Relaxed point defects in Nd2Si2O7 (P21/c)

Each is one defect in a periodic cell, named by the atoms that it adds and removes. Nearby atoms may have rearranged, and its site needn't be the most stable one. Unless it was free, the lattice is the bulk crystal's, which may come from another functional.

One O vacancy (Nd16O55Si16, charge +2), loosely relaxed in r2SCAN:
87
Lattice="6.6813 -6.738 0.0288 6.6813 6.738 0.0288 2.5752 0 12.1524" pbc="T T T"
O 3.893 1.406 0.403
O 10.459 1.397 0.389
O 5.397 -0.832 0.487
O 12.058 -0.75 0.515
O 7.957 3.259 0.601
O 8.021 -3.459 0.651
Si 9.098 -2.259 0.848
O 8.126 -0.835 0.827
Si 8.931 4.501 1.072
Si 4.867 0.426 1.338
Si 11.474 0.48 1.356
Nd 5.821 -2.797 1.649
Nd 5.886 4.064 1.698
O 3.407 -2.925 1.948
Nd 1.747 1.162 1.876
O 8.004 5.507 1.936
O 5.941 -5.291 2.017
O 10.15 -2.605 1.97
O 6.044 1.363 2.008
Nd 8.587 1.523 2.201
O 3.859 -0.008 2.548
O 10.508 0.069 2.605
O 7.489 -3.062 3.443
O 7.423 3.373 3.617
O 12.036 -1.869 4.107
O 5.314 -1.829 4.069
O 7.837 -6.122 4.198
O 7.872 0.492 4.227
O 3.293 2.24 4.155
O 9.903 2.193 4.245
Nd 9.565 4.677 4.235
Nd 9.641 -2.132 4.326
Nd 5.426 0.736 4.383
Nd 12.102 0.714 4.453
Si 6.499 -2.755 4.71
Si 6.444 3.894 4.816
Si 2.377 1.225 5.03
Si 9.039 1.143 5.143
O 5.96 -4.04 5.501
O 3.369 -0.001 5.477
O 10.067 -0.029 5.619
O 7.482 -1.88 5.731
O 5.822 2.685 5.662
O 7.374 4.829 5.816
O 8.56 -4.717 6.424
O 8.493 1.933 6.481
O 10.071 4.112 6.539
O 10.146 -2.562 6.682
O 5.982 0.108 6.678
O 12.616 0.14 6.801
Si 6.969 -1.121 7.107
Si 13.62 -1.085 7.216
Si 9.537 -3.838 7.439
Si 9.498 2.891 7.398
Nd 3.908 -0.694 7.751
Nd 6.435 -4.473 7.918
O 6.037 -2.149 7.943
O 8.162 -0.566 8.033
Nd 10.519 -0.593 7.957
Nd 6.395 2.169 7.963
O 8.238 6.182 7.957
O 3.969 1.904 8.082
O 10.659 1.945 8.063
O 12.709 -1.979 8.249
O 8.525 3.331 8.632
O 8.538 -3.429 8.661
O 5.388 -0.091 9.664
O 14.162 1.003 10.123
Nd 7.43 -1.424 10.239
O 5.835 2.6 10.221
O 9.991 5.192 10.178
Nd 7.604 5.378 10.207
O 12.469 2.995 10.283
O 9.854 -1.676 10.359
O 8.044 1.034 10.411
Nd 10.06 2.622 10.431
Nd 10.105 -4.141 10.471
O 11.139 0.538 10.486
Si 4.401 -0.555 10.86
Si 7.044 2.073 11.143
Si 13.54 2.11 11.116
Si 10.86 -0.795 11.265
O 12.215 -1.775 11.483
O 8.013 -3.555 11.564
O 7.989 3.349 11.58
O 3.743 0.656 11.687
O 5.375 -1.448 11.867

One O vacancy (Nd16O55Si16), loosely relaxed in r2SCAN:
87
Lattice="6.6813 -6.738 0.0288 6.6813 6.738 0.0288 2.5752 0 12.1524" pbc="T T T"
O 3.907 1.407 0.335
O 10.571 1.436 0.422
O 5.477 -0.762 0.472
O 12.146 -0.717 0.529
O 8.018 3.296 0.63
O 7.992 -3.443 0.665
Si 9.006 -2.21 1.04
Si 9.015 4.524 1.064
Si 4.893 0.477 1.298
Si 11.571 0.516 1.38
Nd 5.954 4.068 1.702
Nd 5.959 -2.629 1.798
O 3.544 -2.806 1.916
O 10.233 -2.802 1.894
O 8.119 -1.175 1.915
Nd 1.799 1.174 1.873
O 8.093 5.539 1.935
O 6.012 -5.234 2.04
Nd 8.453 1.229 1.953
O 6.009 1.45 2.005
O 3.902 0.024 2.51
O 10.601 0.046 2.598
O 7.433 3.363 3.585
O 7.485 -3.087 3.847
Nd 9.609 -2.069 4.126
O 12.041 -1.898 4.092
O 7.788 -6.108 4.164
O 5.289 -1.825 4.176
O 7.811 0.495 4.236
O 3.256 2.214 4.166
O 9.902 2.198 4.217
Nd 9.557 4.61 4.21
Nd 5.365 0.723 4.4
Nd 12.094 0.806 4.463
Si 6.46 3.87 4.788
Si 6.436 -2.678 5.036
Si 2.316 1.211 5.026
Si 9.008 1.162 5.087
O 3.288 -0.035 5.47
O 10.042 -0.037 5.512
O 5.859 2.657 5.646
O 5.847 -4.034 5.716
O 7.435 4.822 5.741
O 8.476 -4.818 6.458
O 9.961 -2.632 6.518
O 8.495 1.915 6.469
O 10.052 4.095 6.568
O 5.857 0.024 6.677
O 12.59 0.052 6.713
Si 6.823 -1.291 7.007
Si 13.575 -1.182 7.157
Si 9.449 -3.866 7.406
Si 9.471 2.868 7.42
Nd 3.816 -0.702 7.773
O 8.085 -0.677 7.848
Nd 10.501 -0.725 7.782
Nd 6.369 -4.644 8.043
O 12.641 -2.216 7.983
Nd 6.371 2.098 7.991
O 8.09 6.167 8.019
O 5.951 -2.211 8.062
O 3.922 1.929 8.061
O 10.595 1.897 8.119
O 8.493 -3.415 8.644
O 8.498 3.344 8.631
O 5.34 -0.017 9.633
O 12.043 -0.025 9.65
O 9.935 -1.465 10.155
Nd 7.475 -1.309 10.164
O 7.879 1.129 10.218
O 9.946 5.255 10.198
O 7.892 -5.586 10.304
Nd 14.179 -1.254 10.299
O 5.77 2.789 10.259
O 12.46 2.8 10.328
Nd 10.032 -4.084 10.49
Nd 10.048 2.645 10.486
Si 4.395 -0.514 10.854
Si 11.068 -0.509 10.859
Si 6.989 2.16 11.102
Si 6.991 -4.549 11.168
O 7.992 -3.328 11.604
O 7.99 3.382 11.559
O 3.81 0.709 11.71
O 10.503 0.71 11.731
O 12.058 -1.474 11.791
O 5.394 -1.447 11.802

One O vacancy (Nd16O55Si16, charge -2), loosely relaxed in r2SCAN:
87
Lattice="6.6813 -6.738 0.0288 6.6813 6.738 0.0288 2.5752 0 12.1524" pbc="T T T"
O 5.418 -0.765 0.443
O 3.878 1.418 0.376
O 10.561 1.441 0.37
O 12.082 -0.763 0.462
O 7.997 -3.436 0.639
O 7.951 3.309 0.633
Si 8.965 -2.187 1.083
Si 8.931 4.554 1.063
Si 4.871 0.451 1.315
Si 11.545 0.484 1.311
Nd 5.9 -2.742 1.781
Nd 5.889 4.08 1.752
O 6.046 -5.327 1.921
O 3.472 -2.809 1.862
O 8.074 -1.129 1.909
Nd 1.77 1.244 1.945
O 8.007 5.601 1.868
O 10.173 -2.798 1.951
Nd 8.446 1.278 2.015
O 5.991 1.43 2
O 3.905 -0.011 2.544
O 10.571 0.079 2.541
O 7.397 3.343 3.544
O 7.474 -3.251 3.588
O 11.997 -1.939 4.1
O 7.761 -6.083 4.21
Nd 3.298 -2.238 4.176
Nd 9.49 -2.134 4.242
O 7.765 0.519 4.249
O 9.816 2.141 4.234
O 3.247 2.2 4.201
Nd 5.384 0.78 4.399
Nd 12.038 0.977 4.377
Si 6.221 -2.792 4.658
Si 6.485 3.892 4.771
Si 8.958 1.124 5.133
Si 2.316 1.18 5.054
O 10.006 -0.053 5.55
O 3.316 -0.037 5.497
O 7.425 -1.926 5.733
O 5.914 2.693 5.695
O 7.455 4.837 5.726
O 5.881 -3.996 5.778
O 8.516 -4.814 6.485
O 8.484 1.896 6.521
O 10.092 -2.653 6.596
O 10.083 4.052 6.624
O 5.947 0.101 6.728
O 12.613 0.086 6.713
Si 6.939 -1.169 7.092
Si 13.619 -1.143 7.118
Si 9.487 -3.871 7.435
Si 9.471 2.84 7.462
Nd 3.885 -0.705 7.756
Nd 10.566 -0.706 7.802
Nd 6.387 -4.563 7.952
O 12.717 -2.157 8.025
O 6.021 -2.144 8.03
O 8.16 -0.584 7.988
Nd 6.377 2.148 8.004
O 8.155 6.169 7.98
O 3.936 1.91 8.109
O 10.595 1.877 8.158
O 8.514 -3.399 8.649
O 8.5 3.331 8.668
O 5.356 -0.015 9.647
O 12.049 -0.036 9.689
O 9.948 -1.471 10.185
Nd 7.485 -1.271 10.231
Nd 14.166 -1.274 10.249
O 9.943 5.264 10.172
O 7.891 -5.596 10.266
O 7.878 1.148 10.278
O 5.768 2.803 10.279
O 12.447 2.803 10.281
Nd 10.035 -4.089 10.513
Nd 10.035 2.644 10.524
Si 4.382 -0.507 10.849
Si 11.073 -0.512 10.898
Si 6.977 -4.56 11.111
Si 6.97 2.17 11.146
O 7.977 -3.338 11.543
O 7.967 3.394 11.58
O 3.805 0.719 11.701
O 10.494 0.718 11.745
O 5.356 -1.463 11.787
O 12.054 -1.468 11.83

One O vacancy (Nd16O55Si16, charge -4), loosely relaxed in r2SCAN:
87
Lattice="6.6813 -6.738 0.0288 6.6813 6.738 0.0288 2.5752 0 12.1524" pbc="T T T"
O 5.358 -0.751 0.418
O 3.861 1.403 0.371
O 10.549 1.438 0.371
O 12.047 -0.764 0.465
O 8.016 -3.421 0.595
O 7.939 3.293 0.629
Si 8.986 -2.187 1.051
Si 8.91 4.549 1.07
Si 11.516 0.475 1.327
Si 4.838 0.412 1.391
O 3.468 -2.809 1.833
Nd 5.926 -2.69 1.784
Nd 5.873 4.051 1.763
O 7.937 5.593 1.814
O 6.007 -5.337 1.947
O 10.172 -2.802 1.935
O 8.114 -1.112 1.861
Nd 1.734 1.261 1.908
Nd 8.402 1.289 2.042
O 5.948 1.47 1.985
O 3.698 0.119 2.528
O 10.542 0.083 2.558
O 7.379 3.301 3.508
O 7.457 -3.213 3.621
O 11.986 -1.999 4.083
O 7.76 -6.028 4.197
Nd 3.444 -2.177 4.167
Nd 9.492 -2.113 4.229
O 3.255 2.257 4.226
O 7.825 0.5 4.256
O 9.831 2.171 4.254
Nd 5.419 0.567 4.427
Nd 12.065 1.074 4.381
Si 6.183 -2.682 4.704
Si 6.487 3.842 4.751
Si 2.322 1.222 5.038
Si 8.994 1.136 5.142
O 3.281 -0.013 5.496
O 10.06 -0.026 5.559
O 5.949 2.648 5.687
O 7.42 4.832 5.702
O 5.977 -3.983 5.814
O 7.499 -1.871 5.751
O 8.53 -4.805 6.496
O 8.487 1.851 6.548
O 10.112 -2.643 6.607
O 12.634 0.102 6.718
O 10.02 4.017 6.656
O 6.034 0.142 6.807
Si 6.993 -1.16 7.119
Si 13.632 -1.142 7.096
Si 9.503 -3.866 7.433
Si 9.446 2.811 7.493
Nd 3.946 -0.755 7.66
Nd 10.591 -0.702 7.794
Nd 6.405 -4.563 7.958
O 6.076 -2.149 8.044
O 12.724 -2.141 8.023
O 8.214 -0.606 8.036
Nd 6.363 2.168 7.987
O 8.175 6.146 7.963
O 3.949 1.928 8.12
O 10.585 1.862 8.188
O 8.523 -3.41 8.648
O 8.47 3.296 8.697
O 5.353 -0.044 9.642
O 12.056 -0.04 9.68
O 9.964 -1.485 10.186
Nd 14.18 -1.284 10.233
O 9.932 5.225 10.166
O 7.867 -5.603 10.261
Nd 7.48 -1.264 10.26
O 7.874 1.143 10.284
O 5.753 2.782 10.282
O 12.421 2.789 10.289
Nd 10.021 -4.093 10.504
Nd 10.016 2.634 10.536
Si 4.363 -0.529 10.827
Si 11.084 -0.518 10.887
Si 6.961 -4.561 11.114
Si 6.955 2.152 11.161
O 7.966 -3.339 11.512
O 7.949 3.393 11.574
O 3.768 0.703 11.661
O 10.497 0.702 11.736
O 5.326 -1.476 11.781
O 12.083 -1.472 11.797

One O vacancy (Nd16O55Si16, charge -3, atomic moments summing to 0.5 μB), loosely relaxed in r2SCAN:
87
Lattice="6.6813 -6.738 0.0288 6.6813 6.738 0.0288 2.5752 0 12.1524" pbc="T T T"
O 5.382 -0.752 0.434
O 3.858 1.426 0.36
O 10.557 1.44 0.371
O 12.065 -0.761 0.463
O 8.013 -3.436 0.623
O 7.945 3.302 0.632
Si 8.979 -2.191 1.071
Si 8.923 4.55 1.072
Si 4.841 0.454 1.325
Si 11.532 0.481 1.321
O 3.474 -2.813 1.846
Nd 5.923 -2.715 1.773
Nd 5.882 4.069 1.757
O 7.967 5.596 1.837
O 6.027 -5.331 1.94
O 10.177 -2.799 1.95
O 8.096 -1.122 1.884
Nd 1.749 1.241 1.928
Nd 8.428 1.291 2.029
O 5.968 1.441 1.983
O 3.805 0.062 2.52
O 10.557 0.083 2.551
O 7.367 3.295 3.517
O 7.459 -3.225 3.62
O 11.995 -1.967 4.092
O 7.769 -6.059 4.205
Nd 3.411 -2.21 4.185
Nd 9.494 -2.126 4.243
O 3.258 2.223 4.209
O 9.833 2.152 4.249
O 7.805 0.502 4.252
Nd 5.414 0.678 4.403
Nd 12.06 1.009 4.388
Si 6.199 -2.734 4.703
Si 6.485 3.857 4.757
Si 2.329 1.197 5.046
Si 8.982 1.128 5.14
O 3.318 -0.022 5.498
O 10.038 -0.043 5.559
O 5.924 2.66 5.687
O 7.437 4.82 5.714
O 5.939 -4.009 5.802
O 7.473 -1.906 5.755
O 8.529 -4.812 6.489
O 8.486 1.869 6.536
O 10.11 -2.654 6.605
O 12.629 0.089 6.716
O 10.052 4.032 6.661
O 5.996 0.119 6.768
Si 6.972 -1.165 7.112
Si 13.63 -1.15 7.104
Si 9.498 -3.872 7.436
Si 9.456 2.819 7.486
Nd 3.92 -0.735 7.708
Nd 10.584 -0.71 7.8
Nd 6.399 -4.568 7.961
O 12.723 -2.152 8.024
O 6.052 -2.147 8.042
O 8.191 -0.596 8.021
Nd 6.366 2.158 7.985
O 8.17 6.15 7.969
O 3.941 1.911 8.118
O 10.588 1.861 8.18
O 8.521 -3.408 8.649
O 8.479 3.302 8.69
O 5.357 -0.029 9.647
O 12.055 -0.044 9.689
O 9.958 -1.481 10.19
Nd 7.483 -1.272 10.248
Nd 14.176 -1.28 10.239
O 9.941 5.243 10.164
O 7.879 -5.6 10.263
O 7.876 1.143 10.287
O 5.761 2.8 10.268
O 12.432 2.796 10.287
Nd 10.027 -4.091 10.512
Nd 10.027 2.635 10.534
Si 4.373 -0.519 10.838
Si 11.08 -0.519 10.897
Si 6.969 -4.56 11.112
Si 6.962 2.172 11.141
O 7.972 -3.338 11.524
O 7.958 3.399 11.574
O 3.784 0.709 11.681
O 10.498 0.707 11.745
O 5.34 -1.469 11.787
O 12.071 -1.475 11.817

One O vacancy (Nd16O55Si16, charge -1, atomic moments summing to 0.5 μB), loosely relaxed in r2SCAN:
87
Lattice="6.6813 -6.738 0.0288 6.6813 6.738 0.0288 2.5752 0 12.1524" pbc="T T T"
O 10.552 1.444 0.416
O 3.867 1.468 0.419
O 5.451 -0.701 0.478
O 12.14 -0.715 0.526
O 7.976 -3.382 0.642
O 7.989 3.268 0.624
Si 8.968 -2.123 1.042
Si 8.968 4.519 1.042
Si 4.857 0.508 1.344
Si 11.545 0.51 1.365
Nd 5.919 -2.638 1.716
Nd 5.911 4.075 1.697
O 3.499 -2.808 1.901
O 10.177 -2.745 1.924
Nd 1.757 1.251 1.899
O 8.055 5.546 1.907
O 5.991 -5.252 2.023
O 8.039 -1.137 1.951
Nd 8.46 1.264 1.987
O 5.989 1.463 2.045
O 3.887 0.015 2.551
O 10.581 0.044 2.589
O 7.425 -3.333 3.585
O 7.426 3.382 3.57
O 5.316 -1.911 4.096
O 12.006 -1.919 4.111
O 7.821 -6.177 4.189
Nd 9.553 -2.121 4.201
O 7.813 0.555 4.223
O 3.256 2.204 4.17
O 9.918 2.2 4.204
Nd 9.542 4.631 4.184
Nd 5.401 0.699 4.418
Nd 12.094 0.702 4.448
Si 6.446 -2.87 4.799
Si 6.452 3.857 4.786
Si 2.343 1.18 5.036
Si 9.026 1.171 5.087
O 3.336 -0.047 5.478
O 10.028 -0.049 5.509
O 5.868 -4.104 5.638
O 5.871 2.63 5.635
O 7.433 4.809 5.726
O 7.418 -1.923 5.753
O 8.511 -4.81 6.446
O 8.506 1.926 6.457
O 10.045 4.116 6.545
O 10.055 -2.625 6.564
O 5.898 0.037 6.698
O 12.606 0.029 6.708
Si 6.894 -1.189 7.144
Si 13.591 -1.202 7.155
Si 9.486 -3.857 7.408
Si 9.504 2.871 7.399
Nd 3.828 -0.713 7.804
Nd 10.524 -0.652 7.878
Nd 6.4 -4.664 8.034
O 12.694 -2.253 7.987
O 5.986 -2.22 7.997
O 8.095 -0.552 8.006
O 10.678 1.924 8.016
Nd 6.394 2.105 8.034
O 8.111 6.159 7.997
O 3.934 1.911 8.073
O 8.494 -3.409 8.618
O 8.532 3.286 8.632
O 12.158 -0.089 9.627
O 5.385 -0.017 9.635
O 9.989 -1.581 10.208
O 9.928 5.345 10.159
O 7.91 -5.566 10.311
Nd 14.143 -1.251 10.315
Nd 7.542 -1.233 10.26
O 7.83 1.144 10.332
O 5.757 2.816 10.287
O 12.429 2.753 10.306
Nd 10.037 -4.041 10.482
Nd 10.019 2.443 10.482
Si 4.398 -0.487 10.843
Si 10.979 -0.323 10.842
Si 6.97 -4.552 11.151
Si 6.947 2.203 11.173
O 7.945 -3.309 11.594
O 7.965 3.408 11.596
O 3.858 0.742 11.724
O 5.372 -1.461 11.786
O 12.037 -1.343 11.842

One O vacancy (Nd16O55Si16, charge +1, atomic moments summing to 0.5 μB), loosely relaxed in r2SCAN:
87
Lattice="6.6813 -6.738 0.0288 6.6813 6.738 0.0288 2.5752 0 12.1524" pbc="T T T"
O 3.845 1.446 0.417
O 10.526 1.427 0.437
O 5.421 -0.724 0.511
O 12.112 -0.72 0.528
O 7.953 3.335 0.648
O 7.951 -3.41 0.686
Si 8.955 -2.189 1.123
Si 8.963 4.544 1.102
Si 4.842 0.506 1.362
Si 11.528 0.502 1.393
Nd 5.875 4.084 1.735
Nd 5.896 -2.646 1.782
O 3.488 -2.802 1.942
O 8.063 5.593 1.944
O 10.163 -2.802 1.99
O 8.046 -1.162 1.987
Nd 8.423 1.249 1.986
Nd 1.75 1.278 1.993
O 5.971 -5.261 2.055
O 5.966 1.48 2.058
O 3.875 0.038 2.585
O 10.553 0.038 2.609
O 7.4 3.441 3.604
O 7.383 -3.308 3.683
Nd 9.529 -2.095 4.242
O 5.296 -1.857 4.165
O 11.984 -1.846 4.151
O 3.22 2.222 4.219
O 9.911 2.23 4.244
Nd 9.538 4.653 4.215
O 7.788 -6.156 4.257
O 7.79 0.586 4.254
Nd 5.382 0.736 4.44
Nd 12.061 0.766 4.467
Si 6.427 3.925 4.811
Si 6.405 -2.823 4.888
Si 2.313 1.205 5.094
Si 9.004 1.205 5.111
O 3.318 -0.02 5.529
O 10.002 -0.019 5.557
O 5.813 -4.043 5.741
O 5.834 2.699 5.659
O 7.412 4.845 5.788
O 7.361 -1.898 5.873
O 8.488 -4.789 6.512
O 8.492 1.968 6.491
O 10.072 -2.638 6.624
O 10.06 4.13 6.604
O 5.901 0.137 6.796
O 12.588 0.106 6.761
Si 6.901 -1.088 7.233
Si 13.589 -1.113 7.185
Si 9.473 -3.858 7.472
Si 9.482 2.895 7.45
Nd 3.794 -0.683 7.762
Nd 10.524 -0.68 7.833
Nd 6.366 -4.567 8.048
Nd 6.384 2.272 7.967
O 8.112 6.214 8.043
O 12.68 -2.129 8.069
O 8.153 -0.524 8.062
O 5.98 -2.01 8.21
O 3.912 1.9 8.155
O 10.606 1.936 8.156
O 8.489 -3.376 8.68
O 8.502 3.36 8.666
O 12.014 -0.012 9.724
O 9.941 -1.494 10.236
O 9.945 5.272 10.183
O 7.853 -5.564 10.315
Nd 7.553 -1.315 10.303
Nd 14.136 -1.228 10.328
O 7.711 1.091 10.265
O 5.688 2.76 10.281
O 12.417 2.809 10.345
Nd 10.01 2.633 10.531
Nd 9.992 -4.069 10.553
Si 4.319 -0.525 10.946
Si 11.05 -0.506 10.937
Si 6.938 -4.55 11.19
Si 6.903 2.171 11.16
O 7.943 -3.332 11.643
O 7.93 3.385 11.568
O 5.375 -1.444 11.818
O 3.787 0.731 11.758
O 10.432 0.713 11.775
O 12.04 -1.442 11.885

One O vacancy (Nd16O55Si16, charge +2), loosely relaxed in HSE06:
87
Lattice="6.6813 -6.738 0.0288 6.6813 6.738 0.0288 2.5752 0 12.1524" pbc="T T T"
O 3.906 1.423 0.413
O 10.466 1.428 0.394
O 5.38 -0.837 0.542
O 12.034 -0.742 0.541
O 7.961 3.23 0.612
O 8.026 -3.479 0.654
Si 9.104 -2.275 0.841
O 8.142 -0.851 0.791
Si 8.93 4.482 1.069
Si 4.862 0.446 1.366
Si 11.464 0.506 1.365
Nd 5.827 -2.795 1.638
Nd 5.892 4.091 1.665
Nd 1.726 1.106 1.828
O 7.974 5.514 1.863
O 5.944 -5.278 2.023
O 3.404 -2.904 1.974
O 10.158 -2.575 1.977
O 6.043 1.362 2.052
Nd 8.577 1.552 2.246
O 3.832 0.047 2.564
O 10.495 0.133 2.618
O 7.494 -2.992 3.427
O 7.454 3.436 3.595
O 12.031 -1.856 4.078
O 5.301 -1.819 4.07
O 7.827 -6.071 4.165
O 7.842 0.55 4.234
O 3.313 2.258 4.222
Nd 9.659 -2.169 4.335
O 9.897 2.202 4.277
Nd 9.601 4.639 4.277
Nd 5.397 0.751 4.402
Nd 12.098 0.741 4.457
Si 6.508 -2.721 4.698
Si 6.456 3.929 4.785
Si 2.369 1.219 5.029
Si 9.029 1.143 5.155
O 5.977 -4.026 5.468
O 3.351 -0.02 5.472
O 10.06 -0.041 5.605
O 5.846 2.707 5.619
O 7.479 -1.842 5.722
O 7.365 4.864 5.803
O 8.55 -4.745 6.436
O 8.486 1.914 6.503
O 10.038 4.109 6.576
O 10.122 -2.574 6.702
O 5.981 0.14 6.703
O 12.62 0.163 6.813
Si 6.963 -1.105 7.112
Si 13.622 -1.068 7.217
Si 9.482 2.872 7.424
Si 9.514 -3.856 7.453
Nd 3.915 -0.705 7.747
Nd 6.41 -4.427 7.894
O 6.001 -2.156 7.875
Nd 10.512 -0.606 7.92
Nd 6.353 2.24 7.929
O 8.243 6.149 7.983
O 8.167 -0.607 8.057
O 3.962 1.905 8.098
O 10.656 1.936 8.069
O 12.702 -1.973 8.227
O 8.511 -3.47 8.669
O 8.505 3.277 8.661
O 5.41 -0.167 9.645
O 14.247 0.989 10.188
O 5.839 2.54 10.196
O 12.467 2.931 10.243
O 9.987 5.165 10.168
Nd 7.64 5.389 10.225
O 9.86 -1.709 10.348
Nd 7.465 -1.375 10.282
O 11.134 0.505 10.449
Nd 10.064 2.578 10.435
Nd 10.083 -4.166 10.478
O 8.083 1.007 10.482
Si 4.416 -0.598 10.84
Si 7.054 2.07 11.141
Si 13.557 2.111 11.11
Si 10.878 -0.827 11.24
O 12.225 -1.81 11.468
O 7.999 -3.517 11.559
O 3.778 0.636 11.65
O 7.997 3.352 11.564
O 5.381 -1.493 11.851

One O vacancy (Nd16O55Si16, charge +1, atomic moments summing to 0.5 μB), relaxed in HSE06:
87
Lattice="6.6813 -6.738 0.0288 6.6813 6.738 0.0288 2.5752 0 12.1524" pbc="T T T"
O 10.496 1.44 0.388
O 3.902 1.493 0.388
O 5.445 -0.693 0.483
O 12.09 -0.707 0.538
O 7.97 -3.394 0.645
O 7.983 3.219 0.622
Si 8.956 -2.146 1.079
Si 8.96 4.48 1.062
Si 4.867 0.535 1.343
Si 11.511 0.541 1.36
Nd 5.916 -2.619 1.695
Nd 5.898 4.1 1.691
O 8.032 -1.032 1.799
O 8.011 5.532 1.843
O 3.475 -2.827 1.949
Nd 1.724 1.18 1.853
O 5.98 -5.234 1.995
O 10.169 -2.706 1.973
O 6.014 1.467 2.049
Nd 8.486 1.344 2.192
O 3.866 0.068 2.532
O 10.564 0.116 2.606
O 7.455 -3.231 3.547
O 7.451 3.424 3.556
O 5.311 -1.88 4.078
O 12.015 -1.896 4.096
O 7.803 -6.131 4.156
O 3.279 2.201 4.237
Nd 9.584 4.58 4.238
Nd 9.593 -2.202 4.256
O 7.775 0.571 4.276
O 9.866 2.177 4.257
Nd 5.366 0.723 4.414
Nd 12.087 0.72 4.428
Si 6.463 -2.821 4.764
Si 6.469 3.893 4.765
Si 2.328 1.163 5.035
Si 8.998 1.137 5.151
O 3.319 -0.073 5.472
O 10.025 -0.073 5.538
O 5.877 -4.078 5.573
O 5.884 2.66 5.604
O 7.434 4.837 5.731
O 7.428 -1.903 5.751
O 8.494 -4.842 6.457
O 8.492 1.892 6.523
O 10.052 -2.676 6.611
O 10.039 4.082 6.58
O 5.914 0.074 6.711
O 12.608 0.077 6.72
Si 6.909 -1.164 7.139
Si 13.603 -1.155 7.154
Si 9.462 -3.918 7.439
Si 9.472 2.858 7.442
Nd 3.871 -0.728 7.757
Nd 10.543 -0.739 7.766
Nd 6.345 -4.547 7.944
O 5.96 -2.211 7.93
Nd 6.327 2.201 7.946
O 12.654 -2.191 7.963
O 8.128 -0.616 8.036
O 8.139 6.135 8.021
O 3.924 1.872 8.104
O 10.615 1.919 8.137
O 8.479 -3.479 8.649
O 8.504 3.316 8.661
O 5.422 -0.109 9.644
O 12.068 -0.058 9.638
O 9.946 -1.517 10.158
O 5.784 2.711 10.228
O 9.973 5.226 10.177
Nd 7.525 -1.204 10.301
Nd 14.238 -1.179 10.326
O 12.408 2.728 10.268
O 7.916 -5.585 10.362
O 8.035 1.166 10.422
Nd 10.01 2.713 10.445
Nd 10.009 -4.128 10.521
Si 4.436 -0.558 10.845
Si 11.102 -0.584 10.811
Si 6.948 -4.544 11.139
Si 7.006 2.205 11.141
O 7.936 -3.304 11.569
O 7.969 3.473 11.554
O 3.849 0.686 11.671
O 5.389 -1.517 11.804
O 12.074 -1.458 11.807

One O vacancy (Nd16O55Si16), loosely relaxed in HSE06:
87
Lattice="6.6813 -6.738 0.0288 6.6813 6.738 0.0288 2.5752 0 12.1524" pbc="T T T"
O 3.884 1.496 0.4
O 10.532 1.477 0.415
O 5.431 -0.693 0.505
O 12.097 -0.697 0.544
O 7.978 -3.395 0.644
O 7.988 3.238 0.626
Si 8.967 -2.133 1.046
Si 8.964 4.502 1.055
Si 4.852 0.539 1.351
Si 11.521 0.546 1.373
Nd 5.93 -2.62 1.703
Nd 5.909 4.107 1.691
O 8.009 5.552 1.837
O 3.492 -2.781 1.939
O 8.02 -1.087 1.851
Nd 1.719 1.192 1.854
O 5.989 -5.241 2.023
O 10.177 -2.701 1.952
O 6.005 1.472 2.045
Nd 8.449 1.254 2.06
O 3.862 0.083 2.55
O 10.555 0.11 2.599
O 7.456 3.437 3.548
O 7.457 -3.26 3.56
O 5.317 -1.899 4.082
O 12.01 -1.908 4.097
O 7.807 -6.135 4.16
Nd 9.588 -2.194 4.241
O 7.793 0.585 4.227
O 3.283 2.202 4.247
Nd 9.585 4.558 4.238
O 9.915 2.186 4.266
Nd 5.378 0.715 4.424
Nd 12.081 0.718 4.445
Si 6.467 -2.841 4.774
Si 6.473 3.885 4.761
Si 2.335 1.155 5.037
Si 9.016 1.138 5.113
O 3.325 -0.083 5.471
O 10.024 -0.084 5.519
O 5.889 -4.093 5.593
O 5.901 2.643 5.596
O 7.429 -1.905 5.744
O 7.44 4.834 5.719
O 8.5 -4.859 6.464
O 8.501 1.881 6.493
O 10.047 -2.68 6.6
O 10.038 4.068 6.593
O 5.909 0.054 6.707
O 12.607 0.053 6.719
Si 6.906 -1.182 7.142
Si 13.601 -1.181 7.151
Si 9.467 -3.92 7.434
Si 9.474 2.831 7.44
Nd 10.558 -0.761 7.824
Nd 3.86 -0.749 7.78
O 5.966 -2.236 7.927
O 12.659 -2.243 7.926
Nd 6.348 -4.599 7.996
O 8.122 -0.614 8.027
Nd 6.347 2.163 7.967
O 8.127 6.115 8.023
O 3.932 1.874 8.098
O 10.621 1.888 8.126
O 8.488 -3.475 8.645
O 8.498 3.265 8.657
O 5.419 -0.097 9.625
O 12.109 -0.094 9.611
O 9.961 -1.459 10.154
O 5.766 2.745 10.24
O 9.952 5.272 10.167
Nd 7.56 -1.189 10.297
Nd 14.164 -1.171 10.339
O 12.413 2.746 10.283
O 7.908 -5.57 10.357
O 7.955 1.162 10.398
Nd 10.028 -4.063 10.511
Nd 10.004 2.63 10.477
Si 4.424 -0.533 10.83
Si 11.031 -0.353 10.873
Si 6.957 -4.528 11.146
Si 6.977 2.214 11.151
O 7.95 -3.29 11.575
O 7.964 3.456 11.569
O 3.863 0.722 11.661
O 5.38 -1.49 11.797
O 12.039 -1.399 11.807
